Relaxed structures from a DFT study of an adlayer of CH3CH(CH3)O on Al-terminated γ-TiAl(110)

They can include metastable forms and reference structures, such as a clean host or a free molecule. Learned potentials proposed many of the starting structures, and made any amorphous part.

A slab (Al48C18H42O6Ti36), relaxed in rev-vdW-DF2 with the first 48 atoms held:
150
Lattice="12.1905 0 0 -4.0635 11.2331 0 0 0 27.5" pbc="T T F"
Al 0 1.404 6
Al 4.064 1.404 6
Al 8.127 1.404 6
Al 0 4.212 6
Al 4.064 4.212 6
Al 8.127 4.212 6
Al 0 7.021 6
Al 4.064 7.021 6
Al 8.127 7.021 6
Al 0 9.829 6
Al 4.064 9.829 6
Al 8.127 9.829 6
Ti 2.032 0 7.404
Ti 6.095 0 7.404
Ti 10.159 0 7.404
Ti 2.032 2.808 7.404
Ti 6.095 2.808 7.404
Ti 10.159 2.808 7.404
Ti -2.032 5.617 7.404
Ti 2.032 5.617 7.404
Ti 6.095 5.617 7.404
Ti -2.032 8.425 7.404
Ti 2.032 8.425 7.404
Ti 6.095 8.425 7.404
Al 0 1.404 8.808
Al 4.064 1.404 8.808
Al 8.127 1.404 8.808
Al 0 4.212 8.808
Al 4.064 4.212 8.808
Al 8.127 4.212 8.808
Al 0 7.021 8.808
Al 4.064 7.021 8.808
Al 8.127 7.021 8.808
Al 0 9.829 8.808
Al 4.064 9.829 8.808
Al 8.127 9.829 8.808
Ti 2.032 0 10.212
Ti 6.095 0 10.212
Ti 10.159 0 10.212
Ti 2.032 2.808 10.212
Ti 6.095 2.808 10.212
Ti 10.159 2.808 10.212
Ti -2.032 5.617 10.212
Ti 2.032 5.617 10.212
Ti 6.095 5.617 10.212
Ti -2.032 8.425 10.212
Ti 2.032 8.425 10.212
Ti 6.095 8.425 10.212
Al -0.004 1.392 11.617
Al 4.06 1.392 11.618
Al 8.123 1.392 11.617
Al -0.004 4.225 11.618
Al 4.06 4.225 11.618
Al 8.123 4.225 11.617
Al 0.004 7.009 11.618
Al 4.067 7.009 11.618
Al 8.131 7.009 11.618
Al 0.004 9.841 11.617
Al 4.067 9.841 11.617
Al 8.131 9.841 11.617
Ti 2.012 2.808 12.918
Ti 6.076 2.808 12.918
Ti 10.139 2.808 12.918
Ti -2.012 8.426 12.918
Ti 2.052 8.426 12.918
Ti 6.115 8.426 12.918
Ti 2.032 0.001 13.056
Ti 6.095 0.001 13.056
Ti 10.159 0.001 13.056
Ti -2.032 5.617 13.056
Ti 2.032 5.617 13.056
Ti 6.096 5.617 13.056
Al 0.014 1.394 14.421
Al 4.078 1.394 14.421
Al 8.141 1.395 14.421
Al 0.016 4.222 14.421
Al 4.079 4.223 14.42
Al 8.143 4.223 14.42
Al -0.015 7.012 14.421
Al 4.048 7.012 14.421
Al 8.112 7.012 14.421
Al -0.014 9.84 14.421
Al 4.049 9.84 14.42
Al 8.113 9.84 14.421
O -0.157 2.809 15.723
O 3.907 2.809 15.722
O 7.969 2.809 15.722
O 0.158 8.425 15.723
O 4.221 8.426 15.722
O 8.284 8.426 15.723
H 1.97 2.812 16.465
H 6.033 2.813 16.465
H 10.097 2.813 16.465
H -1.969 8.431 16.465
H 2.095 8.429 16.465
H 6.158 8.431 16.464
C 2.996 2.811 16.869
C 7.06 2.812 16.869
C 11.123 2.811 16.869
C -2.996 8.429 16.869
C 1.068 8.428 16.869
C 5.131 8.428 16.868
H 3.034 0.656 17.068
H 7.097 0.657 17.067
H 11.159 0.656 17.068
H -1.022 4.967 17.065
H 3.04 4.966 17.065
H 7.105 4.967 17.065
H 1.032 6.272 17.067
H 5.097 6.273 17.066
H 9.16 6.274 17.067
H -3.042 10.584 17.066
H 1.022 10.583 17.066
H 5.085 10.583 17.066
C 3.22 1.551 17.682
C 7.283 1.551 17.681
C 11.346 1.551 17.682
C -0.839 4.072 17.68
C 3.224 4.072 17.68
C 7.288 4.072 17.68
C 0.845 7.167 17.681
C 4.909 7.167 17.68
C 8.973 7.168 17.681
C -3.224 9.689 17.68
C 0.84 9.688 17.68
C 4.902 9.688 17.68
H 0.187 1.507 18.065
H 4.252 1.507 18.065
H 8.315 1.507 18.064
H 0.192 4.113 18.063
H 4.256 4.114 18.062
H 8.32 4.113 18.062
H -0.186 7.122 18.064
H 3.878 7.121 18.063
H 7.941 7.123 18.064
H -0.191 9.728 18.064
H 3.871 9.728 18.063
H 7.934 9.729 18.063
H 2.532 1.525 18.542
H 6.595 1.524 18.542
H 10.658 1.525 18.542
H 2.537 4.103 18.54
H 6.6 4.103 18.54
H 10.662 4.103 18.54
H -2.529 7.142 18.541
H 1.535 7.14 18.541
H 5.598 7.14 18.541
H -2.536 9.719 18.54
H 1.529 9.718 18.54
H 5.591 9.718 18.541

A slab (Al48C18H42O6Ti36), relaxed in rev-vdW-DF2 with the first 48 atoms held:
150
Lattice="12.1905 0 0 -4.0635 11.2331 0 0 0 27.5" pbc="T T F"
Al 0 1.404 6
Al 4.064 1.404 6
Al 8.127 1.404 6
Al 0 4.212 6
Al 4.064 4.212 6
Al 8.127 4.212 6
Al 0 7.021 6
Al 4.064 7.021 6
Al 8.127 7.021 6
Al 0 9.829 6
Al 4.064 9.829 6
Al 8.127 9.829 6
Ti 2.032 0 7.404
Ti 6.095 0 7.404
Ti 10.159 0 7.404
Ti 2.032 2.808 7.404
Ti 6.095 2.808 7.404
Ti 10.159 2.808 7.404
Ti -2.032 5.617 7.404
Ti 2.032 5.617 7.404
Ti 6.095 5.617 7.404
Ti -2.032 8.425 7.404
Ti 2.032 8.425 7.404
Ti 6.095 8.425 7.404
Al 0 1.404 8.808
Al 4.064 1.404 8.808
Al 8.127 1.404 8.808
Al 0 4.212 8.808
Al 4.064 4.212 8.808
Al 8.127 4.212 8.808
Al 0 7.021 8.808
Al 4.064 7.021 8.808
Al 8.127 7.021 8.808
Al 0 9.829 8.808
Al 4.064 9.829 8.808
Al 8.127 9.829 8.808
Ti 2.032 0 10.212
Ti 6.095 0 10.212
Ti 10.159 0 10.212
Ti 2.032 2.808 10.212
Ti 6.095 2.808 10.212
Ti 10.159 2.808 10.212
Ti -2.032 5.617 10.212
Ti 2.032 5.617 10.212
Ti 6.095 5.617 10.212
Ti -2.032 8.425 10.212
Ti 2.032 8.425 10.212
Ti 6.095 8.425 10.212
Al 0.013 1.394 11.636
Al 4.06 1.389 11.614
Al 8.107 1.396 11.643
Al 0.005 4.209 11.63
Al 4.066 4.233 11.598
Al 8.114 4.202 11.634
Al 0 7.003 11.615
Al 4.069 7.021 11.606
Al 8.133 7.008 11.617
Al 0.001 9.83 11.604
Al 8.137 9.85 11.623
Al 4.06 9.852 11.625
Ti 10.155 2.793 12.929
Ti -2.016 8.433 12.908
Ti 2.044 8.429 12.902
Ti 6.114 8.436 12.908
Ti 2.092 2.8 12.984
Ti 5.995 2.788 12.99
Ti 2.021 5.61 13.035
Ti 6.111 5.613 13.03
Ti 2.072 0.005 13.063
Ti 6.034 0.007 13.073
Ti 10.162 0.005 13.078
Ti 10.158 5.599 13.053
Al 4.07 4.245 14.3
Al 0.066 1.386 14.449
Al 8.106 1.376 14.433
Al 0.017 4.217 14.422
Al 8.158 4.221 14.419
Al -0.017 6.997 14.417
Al 4.044 6.997 14.384
Al 8.112 7.004 14.414
Al -0.018 9.824 14.424
Al 4.038 9.84 14.421
Al 8.124 9.843 14.42
Al 4.023 1.423 14.717
O -0.147 2.811 15.715
O 7.942 2.811 15.697
O 0.148 8.401 15.705
O 4.205 8.389 15.684
O 8.281 8.415 15.702
H 5.998 2.907 16.43
H 10.104 2.929 16.443
O 3.992 1.581 16.485
H 6.113 8.411 16.493
H -1.996 8.511 16.495
H 2.062 8.617 16.471
C 7.019 2.83 16.841
H 3.299 4.229 16.771
H 2.029 2.107 16.888
C 11.122 2.839 16.857
H 5.113 6.181 16.93
C -3.029 8.436 16.873
C 5.076 8.35 16.863
C 1.045 8.455 16.866
H 6.891 0.672 16.958
H 10.994 0.681 16.989
H 1.322 6.299 16.959
H 9.242 6.276 17.015
H -0.88 4.976 17.112
H 7.206 4.967 17.103
H -3.159 10.58 17.138
H 4.945 10.489 17.176
H 0.613 10.572 17.194
C 3.031 2.141 17.365
C 7.141 1.528 17.606
C 11.236 1.542 17.633
C 4.872 7.032 17.588
C 0.987 7.13 17.601
C 9 7.143 17.648
C 3.349 3.604 17.68
C 7.33 4.045 17.691
C -0.75 4.056 17.702
C 0.636 9.619 17.747
C 4.773 9.556 17.734
C -3.361 9.659 17.705
H -0.039 6.925 17.943
H 3.831 6.923 17.928
H 0.061 1.41 18.037
H 8.161 1.397 18.002
H 7.969 7.033 18.021
H 7.769 9.653 18.004
H 4.359 3.694 18.11
H 0.287 4.018 18.069
H 8.362 4.008 18.074
H 3.728 9.544 18.079
H -0.363 9.444 18.176
H 6.429 1.521 18.445
H 2.629 4.019 18.404
H 2.731 0.287 18.459
H 10.527 1.545 18.476
H 5.531 6.977 18.469
H -2.508 7.134 18.513
H 1.639 7.161 18.488
H -1.427 4.11 18.57
H 6.643 4.096 18.55
H 5.429 9.562 18.619
H -2.747 9.679 18.618
H 1.347 9.73 18.582
C 2.988 1.333 18.66
H 3.975 1.355 19.152
H 2.245 1.749 19.36

A slab (Al48C18H42O6Ti36), relaxed in rev-vdW-DF2 with the first 48 atoms held:
150
Lattice="12.1905 0 0 -4.0635 11.2331 0 0 0 27.5" pbc="T T F"
Al 0 1.404 6
Al 4.064 1.404 6
Al 8.127 1.404 6
Al 0 4.212 6
Al 4.064 4.212 6
Al 8.127 4.212 6
Al 0 7.021 6
Al 4.064 7.021 6
Al 8.127 7.021 6
Al 0 9.829 6
Al 4.064 9.829 6
Al 8.127 9.829 6
Ti 2.032 0 7.404
Ti 6.095 0 7.404
Ti 10.159 0 7.404
Ti 2.032 2.808 7.404
Ti 6.095 2.808 7.404
Ti 10.159 2.808 7.404
Ti -2.032 5.617 7.404
Ti 2.032 5.617 7.404
Ti 6.095 5.617 7.404
Ti -2.032 8.425 7.404
Ti 2.032 8.425 7.404
Ti 6.095 8.425 7.404
Al 0 1.404 8.808
Al 4.064 1.404 8.808
Al 8.127 1.404 8.808
Al 0 4.212 8.808
Al 4.064 4.212 8.808
Al 8.127 4.212 8.808
Al 0 7.021 8.808
Al 4.064 7.021 8.808
Al 8.127 7.021 8.808
Al 0 9.829 8.808
Al 4.064 9.829 8.808
Al 8.127 9.829 8.808
Ti 2.032 0 10.212
Ti 6.095 0 10.212
Ti 10.159 0 10.212
Ti 2.032 2.808 10.212
Ti 6.095 2.808 10.212
Ti 10.159 2.808 10.212
Ti -2.032 5.617 10.212
Ti 2.032 5.617 10.212
Ti 6.095 5.617 10.212
Ti -2.032 8.425 10.212
Ti 2.032 8.425 10.212
Ti 6.095 8.425 10.212
Al -0.001 1.391 11.616
Al 4.063 1.391 11.616
Al 8.126 1.391 11.616
Al -0.002 4.227 11.617
Al 4.062 4.227 11.617
Al 8.125 4.227 11.617
Al -0.001 7.008 11.616
Al 4.063 7.008 11.616
Al 8.126 7.008 11.616
Al -0.002 9.843 11.617
Al 4.062 9.843 11.617
Al 8.125 9.843 11.617
Ti 2.029 2.81 12.914
Ti 6.093 2.81 12.914
Ti 10.156 2.81 12.914
Ti -2.034 8.427 12.914
Ti 2.029 8.427 12.914
Ti 6.093 8.427 12.914
Ti 2.036 0 13.055
Ti 6.099 0 13.055
Ti 10.163 0 13.055
Ti -2.028 5.617 13.055
Ti 2.036 5.617 13.055
Ti 6.099 5.617 13.055
Al 0.034 1.397 14.412
Al 4.098 1.397 14.412
Al 8.162 1.397 14.412
Al 0.012 4.223 14.429
Al 4.075 4.222 14.429
Al 8.139 4.223 14.429
Al 0.034 7.013 14.412
Al 4.098 7.013 14.412
Al 8.162 7.013 14.412
Al 0.012 9.839 14.429
Al 4.075 9.839 14.429
Al 8.139 9.839 14.429
O -0.101 2.805 15.728
O 3.963 2.805 15.727
O 8.026 2.805 15.727
O -0.101 8.421 15.728
O 3.963 8.422 15.727
O 8.026 8.422 15.727
H 2.166 2.175 16.532
H 6.229 2.178 16.531
H 10.292 2.179 16.532
H -1.897 7.792 16.532
H 2.166 7.795 16.531
H 6.228 7.795 16.53
H 2.276 4.663 16.746
H 6.342 4.667 16.744
H 10.406 4.667 16.744
H -1.789 10.281 16.744
H 2.281 10.283 16.748
H 6.341 10.283 16.744
C 3.093 2.654 16.894
C 7.156 2.656 16.893
C 11.22 2.656 16.894
C -0.971 8.271 16.894
C 3.093 8.272 16.894
C 7.155 8.272 16.893
H 0.123 0.859 17.415
H 4.189 0.857 17.413
H 8.249 0.858 17.415
H 0.126 6.476 17.417
H 4.186 6.473 17.411
H 8.249 6.475 17.414
C -1.289 4.016 17.483
C 2.773 4.012 17.483
C 6.838 4.015 17.482
C -1.291 9.63 17.482
C 2.777 9.63 17.485
C 6.837 9.632 17.482
H -0.362 4.5 17.822
H 3.7 4.497 17.823
H 7.765 4.499 17.822
H -0.365 10.117 17.821
H 3.704 10.114 17.824
H 7.763 10.116 17.822
C -0.284 1.753 17.907
C 3.781 1.751 17.907
C 7.843 1.753 17.907
C -0.282 7.37 17.908
C 3.78 7.366 17.905
C 7.842 7.37 17.907
H 0.543 2.279 18.407
H 4.608 2.277 18.406
H 8.67 2.279 18.406
H 2.111 3.905 18.357
H 6.175 3.908 18.356
H 10.24 3.909 18.356
H 0.544 7.898 18.407
H 4.608 7.891 18.406
H 8.669 7.895 18.407
H -1.954 9.523 18.356
H 2.115 9.523 18.358
H 6.174 9.525 18.355
H 3.064 1.423 18.676
H 7.126 1.426 18.677
H 11.189 1.426 18.677
H -0.999 7.043 18.678
H 3.063 7.039 18.675
H 7.125 7.042 18.676

A slab (Al48C21H49O7Ti36), relaxed in rev-vdW-DF2 with the first 48 atoms held:
161
Lattice="12.1905 0 0 -4.0635 11.2331 0 0 0 27.5" pbc="T T F"
Al 0 1.404 6
Al 4.064 1.404 6
Al 8.127 1.404 6
Al 0 4.212 6
Al 4.064 4.212 6
Al 8.127 4.212 6
Al 0 7.021 6
Al 4.064 7.021 6
Al 8.127 7.021 6
Al 0 9.829 6
Al 4.064 9.829 6
Al 8.127 9.829 6
Ti 2.032 0 7.404
Ti 6.095 0 7.404
Ti 10.159 0 7.404
Ti 2.032 2.808 7.404
Ti 6.095 2.808 7.404
Ti 10.159 2.808 7.404
Ti -2.032 5.617 7.404
Ti 2.032 5.617 7.404
Ti 6.095 5.617 7.404
Ti -2.032 8.425 7.404
Ti 2.032 8.425 7.404
Ti 6.095 8.425 7.404
Al 0 1.404 8.808
Al 4.064 1.404 8.808
Al 8.127 1.404 8.808
Al 0 4.212 8.808
Al 4.064 4.212 8.808
Al 8.127 4.212 8.808
Al 0 7.021 8.808
Al 4.064 7.021 8.808
Al 8.127 7.021 8.808
Al 0 9.829 8.808
Al 4.064 9.829 8.808
Al 8.127 9.829 8.808
Ti 2.032 0 10.212
Ti 6.095 0 10.212
Ti 10.159 0 10.212
Ti 2.032 2.808 10.212
Ti 6.095 2.808 10.212
Ti 10.159 2.808 10.212
Ti -2.032 5.617 10.212
Ti 2.032 5.617 10.212
Ti 6.095 5.617 10.212
Ti -2.032 8.425 10.212
Ti 2.032 8.425 10.212
Ti 6.095 8.425 10.212
Al 0.002 1.417 11.605
Al 4.057 1.413 11.609
Al 8.125 1.383 11.609
Al 0.008 4.238 11.626
Al 4.071 4.234 11.633
Al 8.127 4.205 11.619
Al -0.006 7.018 11.635
Al 8.141 7.024 11.636
Al -0.007 9.846 11.595
Al 4.069 9.812 11.617
Al 8.128 9.829 11.614
Al 4.057 7.016 11.67
Ti 1.94 0.065 12.95
Ti 10.144 2.777 12.915
Ti 6.096 2.784 12.982
Ti 2.049 2.912 13.02
Ti 6.163 5.607 13.042
Ti 10.137 5.598 13.049
Ti 6.059 8.404 12.986
Ti -1.972 8.488 12.974
Ti 2.049 11.171 12.954
Ti 6.159 11.222 12.981
Ti 1.961 8.424 13.066
Ti 2.027 5.681 13.157
Al 4.165 4.237 14.328
Al 4.12 1.456 14.359
Al -0.165 4.167 14.423
Al 8.213 4.191 14.425
Al -0.283 7.05 14.406
Al 8.147 7.006 14.435
Al 4.106 9.714 14.377
Al 8.11 9.861 14.389
Al -0.157 9.951 14.394
Al -0.001 1.436 14.491
Al 8.228 1.311 14.642
O 1.59 7.152 14.761
Al 5.175 6.984 15.112
O 8.295 8.436 15.706
O 3.974 0.15 15.76
O 8.044 2.818 15.79
O 4.233 10.989 15.782
O -0.132 2.866 15.866
H 3.092 7.696 16.048
C 2.045 7.375 16.142
H 2.468 5.28 16.433
H 1.42 9.454 16.375
H 2.632 2.485 16.462
H -2.053 8.957 16.47
H 5.759 9.823 16.539
H 6.367 3.702 16.583
H 2.129 0.153 16.684
H 10.509 0.961 16.715
H 6.096 1.175 16.744
H 9.742 6.504 16.81
H 0.189 8.229 16.845
C 1.267 8.468 16.838
C 3.166 0.44 16.94
H -0.894 5.146 16.927
C 1.946 6.106 16.936
O 5.039 6.989 16.869
C -3.021 8.583 16.861
C 5.041 10.569 16.934
C 7.184 3.057 16.956
H 4.261 2.286 17.124
H 0.892 5.848 17.071
C 3.228 1.935 17.204
C 0.21 3.294 17.221
H 1.209 3.746 17.155
H 4.423 4.454 17.345
H -3.792 10.558 17.261
C 9.894 0.489 17.495
C 6.601 1.776 17.513
H 6.594 5.812 17.511
C 9.387 7.247 17.539
H 8.465 4.679 17.629
H 3.885 8.88 17.648
H 10.403 3.848 17.719
C -0.809 4.328 17.656
C 8.546 9.606 17.788
H 0.721 1.265 17.861
H 9.256 1.262 17.938
C 5.624 6.189 17.883
H 2.386 6.271 17.927
H 1.599 8.528 17.886
H 7.379 1.166 17.977
C 7.98 3.78 18.028
H 8.453 6.885 17.992
H -0.564 9.802 18.02
C 4.165 9.886 17.977
H 7.562 9.253 18.123
C -0.421 10.88 18.149
H 2.87 2.183 18.212
C 4.747 4.991 18.248
H 3.26 10.468 18.192
H 10.553 0.108 18.285
H 5.88 2.031 18.303
C 0.262 2.178 18.254
H -2.047 7.341 18.336
H 0.643 11.071 18.348
H 8.75 3.118 18.445
H 11.455 1.94 18.635
H -0.552 4.753 18.64
H -3.013 9.783 18.672
H 3.852 5.317 18.796
H 7.325 4.079 18.858
H 5.287 4.289 18.899
H 6.48 7.906 18.922
H 4.734 9.774 18.913
H -0.997 11.192 19.035
H 0.867 2.521 19.109
C 5.875 7.019 19.141
H 4.918 7.353 19.57
H 6.401 6.419 19.901

A slab (Al48C21H49O7Ti36), relaxed in rev-vdW-DF2 with the first 48 atoms held:
161
Lattice="12.1905 0 0 -4.0635 11.2331 0 0 0 27.5" pbc="T T F"
Al 0 1.404 6
Al 4.064 1.404 6
Al 8.127 1.404 6
Al 0 4.212 6
Al 4.064 4.212 6
Al 8.127 4.212 6
Al 0 7.021 6
Al 4.064 7.021 6
Al 8.127 7.021 6
Al 0 9.829 6
Al 4.064 9.829 6
Al 8.127 9.829 6
Ti 2.032 0 7.404
Ti 6.095 0 7.404
Ti 10.159 0 7.404
Ti 2.032 2.808 7.404
Ti 6.095 2.808 7.404
Ti 10.159 2.808 7.404
Ti -2.032 5.617 7.404
Ti 2.032 5.617 7.404
Ti 6.095 5.617 7.404
Ti -2.032 8.425 7.404
Ti 2.032 8.425 7.404
Ti 6.095 8.425 7.404
Al 0 1.404 8.808
Al 4.064 1.404 8.808
Al 8.127 1.404 8.808
Al 0 4.212 8.808
Al 4.064 4.212 8.808
Al 8.127 4.212 8.808
Al 0 7.021 8.808
Al 4.064 7.021 8.808
Al 8.127 7.021 8.808
Al 0 9.829 8.808
Al 4.064 9.829 8.808
Al 8.127 9.829 8.808
Ti 2.032 0 10.212
Ti 6.095 0 10.212
Ti 10.159 0 10.212
Ti 2.032 2.808 10.212
Ti 6.095 2.808 10.212
Ti 10.159 2.808 10.212
Ti -2.032 5.617 10.212
Ti 2.032 5.617 10.212
Ti 6.095 5.617 10.212
Ti -2.032 8.425 10.212
Ti 2.032 8.425 10.212
Ti 6.095 8.425 10.212
Al 0.015 1.399 11.627
Al 4.054 1.414 11.597
Al 8.119 1.392 11.635
Al 0.015 4.236 11.633
Al 4.075 4.21 11.598
Al 8.119 4.213 11.62
Al 0.01 7 11.615
Al 4.066 7.024 11.62
Al 8.123 7.039 11.637
Al -0.004 9.814 11.619
Al 8.137 9.83 11.641
Al 4.042 9.85 11.618
Ti 10.184 2.819 12.946
Ti 10.184 0.015 12.987
Ti 2.033 2.841 12.997
Ti 6.094 2.787 12.978
Ti 2.123 5.645 13.018
Ti 6.112 5.628 13.028
Ti 10.103 5.624 12.982
Ti -1.943 8.438 12.994
Ti 6.004 8.433 12.965
Ti 1.936 11.201 12.985
Ti 2.047 0.011 13.053
Ti 2.028 8.386 13.069
Al 4.077 1.436 14.288
Al 4.098 4.199 14.284
Al -0.065 1.404 14.432
Al 8.197 4.251 14.396
Al -0.012 7.006 14.365
Al 8.063 7.031 14.439
Al 3.951 9.782 14.373
Al 8.108 9.878 14.397
Al 8.199 1.402 14.641
Al 4.269 7.004 14.733
Al -0.03 9.821 14.707
Al -0.386 4.168 14.862
O 8.154 8.483 15.691
O 4.127 11.082 15.735
O 8.01 2.924 15.761
O -0.106 5.751 15.821
O 0 2.65 15.928
H 2.667 3.089 16.31
H 6.507 4.09 16.527
O 4.422 7.124 16.498
O -0.097 9.631 16.474
H 5.796 1.696 16.602
H -2.179 8.864 16.559
H 5.525 9.828 16.601
H 1.714 7.745 16.741
H 10.435 0.91 16.791
H 1.193 1.272 16.843
H 3.419 0.984 16.858
C 7.188 3.312 16.917
H 2.18 6.053 16.85
H 6.193 6.156 16.928
H 9.443 6.496 16.932
C 8.993 8.595 16.889
C 4.841 10.629 16.944
H 4.345 4.459 17.042
C 0.831 2.283 17.092
C 0.065 6.394 17.147
H -0.56 7.299 17.094
C 2.024 3.198 17.195
H -3.767 10.655 17.216
H 1.714 4.244 17.251
C 1.518 6.809 17.282
H 1.364 10.805 17.317
C 6.362 2.157 17.425
C 5.227 6.418 17.419
C 9.71 0.526 17.522
H 8.739 4.677 17.543
H 3.34 9.172 17.515
C 9.009 7.261 17.594
C 0.354 10.428 17.556
C 3.502 0.386 17.778
H 9.065 1.356 17.831
C 8.444 9.702 17.766
H 6.991 1.394 17.894
C 4.553 5.133 17.887
H 7.994 6.955 17.873
C 3.852 10.047 17.936
C 8.084 3.918 17.984
H -1.364 5.018 18.05
H 2.495 0.043 18.055
H 2.609 2.962 18.094
H 7.423 9.471 18.097
H 5.647 2.516 18.178
H 3.112 10.794 18.245
H -0.96 2.692 18.28
C -0.418 5.521 18.287
H 1.795 6.945 18.338
H 10.249 0.172 18.41
C 0.024 2.222 18.398
H 3.602 5.368 18.385
H 5.979 8.227 18.361
H 8.711 3.157 18.47
H -2.571 7.315 18.508
H 3.881 1.035 18.583
H 5.187 4.598 18.61
H 0.322 4.768 18.57
C 5.521 7.274 18.647
H -0.132 1.188 18.724
H -3.113 9.829 18.658
H 7.475 4.402 18.763
H 1.185 8.824 18.791
C 0.428 9.611 18.846
H 4.391 9.724 18.837
H -0.551 9.145 19.049
H 0.555 2.742 19.208
H -0.586 6.161 19.169
H 4.588 7.483 19.192
H 6.207 6.751 19.333
H 0.677 10.265 19.697

A slab (Al48C21H49O7Ti36), relaxed in rev-vdW-DF2 with the first 48 atoms held:
161
Lattice="12.1905 0 0 -4.0635 11.2331 0 0 0 27.5" pbc="T T F"
Al 0 1.404 6
Al 4.064 1.404 6
Al 8.127 1.404 6
Al 0 4.212 6
Al 4.064 4.212 6
Al 8.127 4.212 6
Al 0 7.021 6
Al 4.064 7.021 6
Al 8.127 7.021 6
Al 0 9.829 6
Al 4.064 9.829 6
Al 8.127 9.829 6
Ti 2.032 0 7.404
Ti 6.095 0 7.404
Ti 10.159 0 7.404
Ti 2.032 2.808 7.404
Ti 6.095 2.808 7.404
Ti 10.159 2.808 7.404
Ti -2.032 5.617 7.404
Ti 2.032 5.617 7.404
Ti 6.095 5.617 7.404
Ti -2.032 8.425 7.404
Ti 2.032 8.425 7.404
Ti 6.095 8.425 7.404
Al 0 1.404 8.808
Al 4.064 1.404 8.808
Al 8.127 1.404 8.808
Al 0 4.212 8.808
Al 4.064 4.212 8.808
Al 8.127 4.212 8.808
Al 0 7.021 8.808
Al 4.064 7.021 8.808
Al 8.127 7.021 8.808
Al 0 9.829 8.808
Al 4.064 9.829 8.808
Al 8.127 9.829 8.808
Ti 2.032 0 10.212
Ti 6.095 0 10.212
Ti 10.159 0 10.212
Ti 2.032 2.808 10.212
Ti 6.095 2.808 10.212
Ti 10.159 2.808 10.212
Ti -2.032 5.617 10.212
Ti 2.032 5.617 10.212
Ti 6.095 5.617 10.212
Ti -2.032 8.425 10.212
Ti 2.032 8.425 10.212
Ti 6.095 8.425 10.212
Al 0.001 1.423 11.63
Al 4.078 1.418 11.596
Al 8.102 1.373 11.614
Al -0.026 4.198 11.627
Al 4.085 4.24 11.634
Al 8.12 4.218 11.603
Al -0.004 6.989 11.607
Al 4.053 7.012 11.644
Al 8.143 7.046 11.621
Al 0.006 9.832 11.612
Al 4.043 9.819 11.646
Al 8.145 9.832 11.627
Ti 2.086 2.818 12.943
Ti 2.077 0.045 13.04
Ti 10.215 0.025 12.957
Ti 6.132 2.819 13.012
Ti 10.009 2.809 12.999
Ti 1.984 5.599 13.011
Ti 6.194 5.613 13.004
Ti -1.939 8.441 12.964
Ti 6.057 8.409 12.978
Ti 1.938 11.218 12.996
Ti 10.108 5.6 13.053
Ti 2.003 8.404 13.061
Al -0.033 6.974 14.305
Al 0.015 1.421 14.4
Al 4.086 1.409 14.408
Al 8.123 1.372 14.408
Al -0.026 4.216 14.389
Al 4.092 7.045 14.412
Al 8.163 7.037 14.399
Al 4.063 9.792 14.421
Al 8.189 9.92 14.355
Al 8.052 4.212 14.748
Al -0.009 9.806 14.704
Al 4.452 4.085 14.806
O 8.265 8.514 15.594
O -0.176 2.817 15.699
O 4.01 5.645 15.731
O 4.023 11.194 15.715
O 4.033 2.609 15.938
H 10.066 3.157 16.35
H 2.104 0.84 16.517
O 7.988 4.05 16.514
O -0.138 9.817 16.482
H 1.938 4.229 16.646
H 1.418 5.929 16.62
H 2.237 10.707 16.645
H 10.586 0.769 16.741
H 6.475 1.958 16.682
C 11.035 2.882 16.799
H 6.647 6.299 16.775
H -0.595 7.199 16.841
H 6.028 8.264 16.846
C 3.197 11.174 16.93
C 8.141 8.668 17.042
H 6.443 9.971 16.991
C 2.063 5.203 17.136
C 3.491 5.665 17.104
H 3.13 7.775 17.061
H -3.569 10.746 17.129
H 4.454 1.013 17.156
C 3.83 1.918 17.233
H -2.135 9.706 17.154
H -0.596 4.922 17.267
H 1.419 8.728 17.277
C 7.055 1.357 17.394
C 2.39 1.482 17.361
H 1.718 2.348 17.385
C 6.694 8.967 17.357
C 10.915 1.53 17.466
H 8.027 1.849 17.516
H 8.974 5.561 17.521
H 8.47 7.712 17.48
C 0.384 9.03 17.535
C -3.166 9.799 17.511
C 8.078 4.905 17.627
H 4.21 9.398 17.647
H 4.12 4.963 17.658
C 6.828 5.764 17.718
C 3.631 7.038 17.707
C -0.724 3.957 17.775
H 4.679 7.319 17.838
C -0.422 7.749 17.782
H -0.323 1.225 17.919
H 5.973 5.098 17.888
C 3.889 10.372 18.014
H 1.735 5.125 18.183
H -1.406 7.971 18.218
H 2.267 0.907 18.292
H 10.162 1.578 18.267
H 5.224 3.222 18.293
H 0.217 3.677 18.266
H 6.549 1.362 18.37
H 6.507 8.935 18.443
H 4.771 10.911 18.387
C 4.266 2.713 18.451
H 0.117 7.086 18.477
H -1.48 4.091 18.556
H 6.876 6.481 18.552
H -3.176 9.853 18.613
H 3.141 7.068 18.694
H 1.002 10.777 18.693
H 3.501 3.439 18.759
C 0.424 9.853 18.825
H 8.969 3.343 18.898
C 8.203 4.125 18.943
H 3.201 10.213 18.858
H -0.599 10.129 19.125
H 7.249 3.639 19.194
H 4.397 2.009 19.289
H 0.878 9.273 19.645
H 8.459 4.814 19.764
